Relaxed structures from a DFT study of Ti(N(CH3)2)Cl2 adsorbed on Al-terminated Al3Ti(110)

They can include metastable forms and reference structures, such as a clean host or a free molecule. Learned potentials proposed many of the starting structures, and made any amorphous part.

A slab (Al66C2Cl2H6NTi19, net moment 0.6 μB), relaxed in rev-vdW-DF2 with the first 48 atoms held:
96
Lattice="10.842 0 0 -2.7105 12.9145 0 0 0 25" pbc="T T F"
Al 1.355 2.152 6
Al 4.066 2.152 6
Al 6.776 2.152 6
Al 9.487 2.152 6
Al -1.355 6.457 6
Al 1.355 6.457 6
Al 4.066 6.457 6
Al 6.776 6.457 6
Al -1.355 10.762 6
Al 1.355 10.762 6
Al 4.066 10.762 6
Al 6.776 10.762 6
Al 0 0 7.355
Ti 2.711 0 7.355
Al 5.421 0 7.355
Ti 8.132 0 7.355
Ti 0 4.305 7.355
Al 2.71 4.305 7.355
Ti 5.421 4.305 7.355
Al 8.132 4.305 7.355
Al 0 8.61 7.355
Ti 2.711 8.61 7.355
Al 5.421 8.61 7.355
Ti 8.131 8.61 7.355
Al 1.355 2.152 8.71
Al 4.066 2.152 8.71
Al 6.776 2.152 8.71
Al 9.487 2.152 8.71
Al -1.355 6.457 8.71
Al 1.355 6.457 8.71
Al 4.066 6.457 8.71
Al 6.776 6.457 8.71
Al -1.355 10.762 8.71
Al 1.355 10.762 8.71
Al 4.066 10.762 8.71
Al 6.776 10.762 8.71
Ti 0 0 10.066
Al 2.711 0 10.066
Ti 5.421 0 10.066
Al 8.132 0 10.066
Al 0 4.305 10.066
Ti 2.71 4.305 10.066
Al 5.421 4.305 10.066
Ti 8.132 4.305 10.066
Ti 0 8.61 10.066
Al 2.711 8.61 10.066
Ti 5.421 8.61 10.066
Al 8.131 8.61 10.066
Al 1.354 2.148 11.434
Al 6.772 2.15 11.399
Al 4.066 2.151 11.369
Al 9.486 2.15 11.398
Al 1.357 6.459 11.409
Al 4.068 6.458 11.377
Al 6.771 6.462 11.382
Al 9.484 6.458 11.393
Al -1.354 10.763 11.416
Al 1.356 10.757 11.412
Al 4.069 10.76 11.409
Al 6.78 10.766 11.409
Ti 2.72 0.011 12.787
Ti 8.135 0.005 12.78
Ti 0.001 4.318 12.795
Ti 5.418 4.305 12.767
Ti 2.715 8.586 12.782
Ti 8.129 8.594 12.788
Al 8.116 4.32 12.892
Al 5.423 8.631 12.947
Al 0.005 0.027 12.986
Al 2.71 4.281 12.96
Al -0.001 8.584 13.012
Al 2.724 12.881 12.953
Al 4.117 2.121 13.985
Al 9.452 2.168 14.036
Al 4.096 6.464 14.005
Al 6.749 6.46 14.022
Al 6.779 2.158 14.052
Al 9.435 6.44 14.091
Al 4.064 10.749 14.07
Al -1.351 10.77 14.071
Al 1.355 10.754 14.069
Al 6.786 10.758 14.063
Al 1.396 2.093 14.233
Al 1.386 6.483 14.159
Ti 0.071 4.262 15.481
N 1.246 2.619 16.151
H 3.136 3.604 16.239
Cl 9.053 5.305 16.421
H 10.364 1.413 16.53
Cl 1.524 5.975 16.486
C 2.529 2.902 16.827
C 0.479 1.684 17.004
H 3.103 1.966 16.967
H 1.052 0.753 17.171
H 2.357 3.352 17.82
H 0.265 2.135 17.989

A slab (Al66C2Cl2H6NTi19), relaxed in rev-vdW-DF2 with the first 48 atoms held:
96
Lattice="10.842 0 0 -2.7105 12.9145 0 0 0 25" pbc="T T F"
Al 1.355 2.152 6
Al 4.066 2.152 6
Al 6.776 2.152 6
Al 9.487 2.152 6
Al -1.355 6.457 6
Al 1.355 6.457 6
Al 4.066 6.457 6
Al 6.776 6.457 6
Al -1.355 10.762 6
Al 1.355 10.762 6
Al 4.066 10.762 6
Al 6.776 10.762 6
Al 0 0 7.355
Ti 2.711 0 7.355
Al 5.421 0 7.355
Ti 8.132 0 7.355
Ti 0 4.305 7.355
Al 2.71 4.305 7.355
Ti 5.421 4.305 7.355
Al 8.132 4.305 7.355
Al 0 8.61 7.355
Ti 2.711 8.61 7.355
Al 5.421 8.61 7.355
Ti 8.131 8.61 7.355
Al 1.355 2.152 8.71
Al 4.066 2.152 8.71
Al 6.776 2.152 8.71
Al 9.487 2.152 8.71
Al -1.355 6.457 8.71
Al 1.355 6.457 8.71
Al 4.066 6.457 8.71
Al 6.776 6.457 8.71
Al -1.355 10.762 8.71
Al 1.355 10.762 8.71
Al 4.066 10.762 8.71
Al 6.776 10.762 8.71
Ti 0 0 10.066
Al 2.711 0 10.066
Ti 5.421 0 10.066
Al 8.132 0 10.066
Al 0 4.305 10.066
Ti 2.71 4.305 10.066
Al 5.421 4.305 10.066
Ti 8.132 4.305 10.066
Ti 0 8.61 10.066
Al 2.711 8.61 10.066
Ti 5.421 8.61 10.066
Al 8.131 8.61 10.066
Al 6.772 2.147 11.408
Al 1.353 2.155 11.412
Al 4.063 2.151 11.411
Al 9.485 2.154 11.41
Al -1.352 6.456 11.37
Al 1.36 6.456 11.434
Al 4.071 6.457 11.376
Al 6.783 6.452 11.396
Al -1.354 10.763 11.389
Al 1.358 10.766 11.409
Al 4.07 10.767 11.385
Al 6.78 10.766 11.405
Ti -0.009 4.318 12.785
Ti 5.418 4.308 12.781
Ti 2.725 8.613 12.833
Ti 8.136 8.606 12.772
Ti -0.002 12.899 12.785
Ti 5.423 12.911 12.784
Al 8.121 4.276 12.944
Al 5.448 8.612 12.905
Al -0.002 0.012 12.96
Al 2.701 4.318 12.989
Al 0.005 8.593 12.967
Al 2.709 12.893 12.978
Al 4.106 6.449 13.996
Al 9.436 6.427 13.985
Al 6.78 6.459 14.045
Al -1.38 10.77 14.025
Al 4.115 10.767 14.008
Al 4.059 2.14 14.066
Al 6.77 2.15 14.065
Al 1.356 2.154 14.068
Al 9.49 2.155 14.066
Al 1.338 10.782 14.142
Al 6.79 10.756 14.059
Al 1.309 6.414 14.216
Ti 2.641 8.502 15.584
N 1.436 6.891 16.157
H -0.357 8.044 16.255
H 3.022 5.495 16.469
Cl 1.488 10.358 16.543
Cl 4.578 8.288 16.715
C 0.173 7.268 16.825
H -0.49 6.387 16.916
C 2.097 5.835 16.958
H 1.424 4.964 17.062
H 0.37 7.657 17.839
H 2.353 6.208 17.964

A slab (Al66C2Cl2H6NTi19), relaxed in rev-vdW-DF2 with the first 48 atoms held:
96
Lattice="10.842 0 0 -2.7105 12.9145 0 0 0 25" pbc="T T F"
Al 1.355 2.152 6
Al 4.066 2.152 6
Al 6.776 2.152 6
Al 9.487 2.152 6
Al -1.355 6.457 6
Al 1.355 6.457 6
Al 4.066 6.457 6
Al 6.776 6.457 6
Al -1.355 10.762 6
Al 1.355 10.762 6
Al 4.066 10.762 6
Al 6.776 10.762 6
Al 0 0 7.355
Ti 2.711 0 7.355
Al 5.421 0 7.355
Ti 8.132 0 7.355
Ti 0 4.305 7.355
Al 2.71 4.305 7.355
Ti 5.421 4.305 7.355
Al 8.132 4.305 7.355
Al 0 8.61 7.355
Ti 2.711 8.61 7.355
Al 5.421 8.61 7.355
Ti 8.131 8.61 7.355
Al 1.355 2.152 8.71
Al 4.066 2.152 8.71
Al 6.776 2.152 8.71
Al 9.487 2.152 8.71
Al -1.355 6.457 8.71
Al 1.355 6.457 8.71
Al 4.066 6.457 8.71
Al 6.776 6.457 8.71
Al -1.355 10.762 8.71
Al 1.355 10.762 8.71
Al 4.066 10.762 8.71
Al 6.776 10.762 8.71
Ti 0 0 10.066
Al 2.711 0 10.066
Ti 5.421 0 10.066
Al 8.132 0 10.066
Al 0 4.305 10.066
Ti 2.71 4.305 10.066
Al 5.421 4.305 10.066
Ti 8.132 4.305 10.066
Ti 0 8.61 10.066
Al 2.711 8.61 10.066
Ti 5.421 8.61 10.066
Al 8.131 8.61 10.066
Al 6.778 2.149 11.411
Al 9.49 2.148 11.41
Al 1.359 2.155 11.409
Al 4.069 2.154 11.412
Al 1.35 6.457 11.379
Al 4.061 6.457 11.434
Al 6.774 6.456 11.369
Al 9.481 6.452 11.398
Al -1.359 10.766 11.403
Al 1.352 10.767 11.383
Al 4.062 10.767 11.41
Al 6.775 10.762 11.39
Ti 2.709 0 12.784
Ti 0.003 4.311 12.781
Ti 5.43 4.315 12.785
Ti 2.696 8.613 12.833
Ti 8.127 8.607 12.772
Ti 5.424 12.895 12.786
Al 8.142 4.272 12.95
Al -0.027 8.609 12.905
Al 0.003 0.009 12.954
Al 2.72 4.322 12.983
Al 5.417 8.595 12.967
Al 2.712 12.897 12.982
Al 1.314 6.449 14
Al 6.828 6.427 13.983
Al 9.482 6.458 14.047
Al 1.308 10.767 14.005
Al 6.801 10.769 14.026
Al 6.776 2.143 14.067
Al 9.486 2.142 14.068
Al 1.359 2.152 14.063
Al 4.073 2.162 14.068
Al -1.367 10.756 14.057
Al 4.083 10.783 14.143
Al 4.113 6.416 14.215
Ti 2.782 8.505 15.584
N 3.996 6.9 16.155
H 5.788 8.056 16.236
H 2.407 5.513 16.489
Cl 3.928 10.366 16.544
Cl 0.846 8.319 16.721
C 5.262 7.283 16.814
H 5.927 6.403 16.906
C 3.339 5.849 16.967
H 4.01 4.977 17.067
H 5.07 7.678 17.826
H 3.097 6.227 17.974

A slab (Al66C2Cl2H6NTi19, net moment 0.6 μB), relaxed in rev-vdW-DF2 with the first 48 atoms held:
96
Lattice="10.842 0 0 -2.7105 12.9145 0 0 0 25" pbc="T T F"
Al 1.355 2.152 6
Al 4.066 2.152 6
Al 6.776 2.152 6
Al 9.487 2.152 6
Al -1.355 6.457 6
Al 1.355 6.457 6
Al 4.066 6.457 6
Al 6.776 6.457 6
Al -1.355 10.762 6
Al 1.355 10.762 6
Al 4.066 10.762 6
Al 6.776 10.762 6
Al 0 0 7.355
Ti 2.711 0 7.355
Al 5.421 0 7.355
Ti 8.132 0 7.355
Ti 0 4.305 7.355
Al 2.71 4.305 7.355
Ti 5.421 4.305 7.355
Al 8.132 4.305 7.355
Al 0 8.61 7.355
Ti 2.711 8.61 7.355
Al 5.421 8.61 7.355
Ti 8.131 8.61 7.355
Al 1.355 2.152 8.71
Al 4.066 2.152 8.71
Al 6.776 2.152 8.71
Al 9.487 2.152 8.71
Al -1.355 6.457 8.71
Al 1.355 6.457 8.71
Al 4.066 6.457 8.71
Al 6.776 6.457 8.71
Al -1.355 10.762 8.71
Al 1.355 10.762 8.71
Al 4.066 10.762 8.71
Al 6.776 10.762 8.71
Ti 0 0 10.066
Al 2.711 0 10.066
Ti 5.421 0 10.066
Al 8.132 0 10.066
Al 0 4.305 10.066
Ti 2.71 4.305 10.066
Al 5.421 4.305 10.066
Ti 8.132 4.305 10.066
Ti 0 8.61 10.066
Al 2.711 8.61 10.066
Ti 5.421 8.61 10.066
Al 8.131 8.61 10.066
Al 1.35 2.147 11.384
Al 4.063 2.151 11.396
Al 6.779 2.152 11.408
Al 9.489 2.151 11.374
Al -1.356 6.459 11.37
Al 1.351 6.46 11.397
Al 4.065 6.46 11.396
Al 6.774 6.461 11.435
Al -1.353 10.762 11.412
Al 1.359 10.768 11.411
Al 4.067 10.763 11.41
Al 6.776 10.756 11.412
Ti 2.708 0.02 12.789
Ti 8.134 0.02 12.78
Ti -0.003 4.306 12.767
Ti 5.421 4.292 12.795
Ti 2.714 8.609 12.779
Ti 8.142 8.594 12.788
Al 2.694 4.287 12.892
Al 0.015 8.643 12.949
Al 5.421 0.03 13.008
Al 8.13 4.33 12.961
Al 5.426 8.582 12.989
Al 8.131 12.889 12.952
Al 1.326 2.15 14.023
Al 9.517 2.143 14.004
Al 4.034 6.441 14.033
Al -1.303 6.488 13.988
Al 1.361 6.453 14.05
Al 4.013 2.171 14.095
Al -1.354 10.765 14.07
Al 1.361 10.772 14.07
Al 4.075 10.77 14.063
Al 6.775 10.757 14.068
Al 6.807 2.127 14.156
Al 6.817 6.519 14.235
Ti 5.497 4.345 15.485
H 8.559 5.006 16.24
N 6.668 5.992 16.154
Cl 3.634 3.299 16.421
Cl 6.954 2.635 16.485
H 4.953 7.213 16.532
C 7.951 5.707 16.829
H 8.524 6.642 16.972
C 5.903 6.928 17.008
H 6.487 7.851 17.183
H 7.779 5.253 17.82
H 5.68 6.474 17.989

A slab (Al66C2Cl2H6NTi19, net moment 0.4 μB), relaxed in rev-vdW-DF2 with the first 48 atoms held:
96
Lattice="10.842 0 0 -2.7105 12.9145 0 0 0 25" pbc="T T F"
Al 1.355 2.152 6
Al 4.066 2.152 6
Al 6.776 2.152 6
Al 9.487 2.152 6
Al -1.355 6.457 6
Al 1.355 6.457 6
Al 4.066 6.457 6
Al 6.776 6.457 6
Al -1.355 10.762 6
Al 1.355 10.762 6
Al 4.066 10.762 6
Al 6.776 10.762 6
Al 0 0 7.355
Ti 2.711 0 7.355
Al 5.421 0 7.355
Ti 8.132 0 7.355
Ti 0 4.305 7.355
Al 2.71 4.305 7.355
Ti 5.421 4.305 7.355
Al 8.132 4.305 7.355
Al 0 8.61 7.355
Ti 2.711 8.61 7.355
Al 5.421 8.61 7.355
Ti 8.131 8.61 7.355
Al 1.355 2.152 8.71
Al 4.066 2.152 8.71
Al 6.776 2.152 8.71
Al 9.487 2.152 8.71
Al -1.355 6.457 8.71
Al 1.355 6.457 8.71
Al 4.066 6.457 8.71
Al 6.776 6.457 8.71
Al -1.355 10.762 8.71
Al 1.355 10.762 8.71
Al 4.066 10.762 8.71
Al 6.776 10.762 8.71
Ti 0 0 10.066
Al 2.711 0 10.066
Ti 5.421 0 10.066
Al 8.132 0 10.066
Al 0 4.305 10.066
Ti 2.71 4.305 10.066
Al 5.421 4.305 10.066
Ti 8.132 4.305 10.066
Ti 0 8.61 10.066
Al 2.711 8.61 10.066
Ti 5.421 8.61 10.066
Al 8.131 8.61 10.066
Al 1.361 2.161 11.413
Al 4.068 2.157 11.389
Al 6.777 2.152 11.4
Al 9.485 2.158 11.396
Al -1.352 6.461 11.412
Al 1.358 6.456 11.414
Al 4.065 6.452 11.407
Al 6.779 6.454 11.408
Al -1.362 10.766 11.391
Al 1.355 10.76 11.417
Al 4.071 10.757 11.374
Al 6.775 10.76 11.37
Ti -0.003 4.294 12.788
Ti 5.422 4.297 12.781
Ti 2.722 8.618 12.782
Ti 8.133 8.631 12.778
Ti 0.001 12.912 12.811
Ti 5.426 12.912 12.771
Al 10.834 0.016 12.932
Al 5.428 8.572 12.937
Al 2.732 12.887 12.908
Al 2.709 4.278 12.973
Al 8.13 4.321 12.96
Al 0.009 8.642 13.021
Al 4.109 2.153 14.022
Al 9.467 2.163 14.043
Al 4.114 10.732 13.992
Al 6.749 10.75 13.998
Al 6.789 2.158 14.05
Al -1.35 6.457 14.066
Al 1.356 6.452 14.068
Al 4.061 6.458 14.061
Al 6.786 6.464 14.067
Al -1.402 10.751 14.102
Al 1.336 2.18 14.158
Al 1.43 10.761 14.172
Ti 0.045 12.793 15.503
N 1.328 11.303 16.1
H 4.748 0.41 16.229
Cl -1.782 11.51 16.398
H 3.299 12.127 16.392
Cl 1.774 1.871 16.516
H 0.397 9.459 16.541
C 2.238 12.299 16.661
C 1.117 10.155 16.995
H 2.066 9.614 17.155
H 2.133 12.373 17.756
H 0.717 10.482 17.969
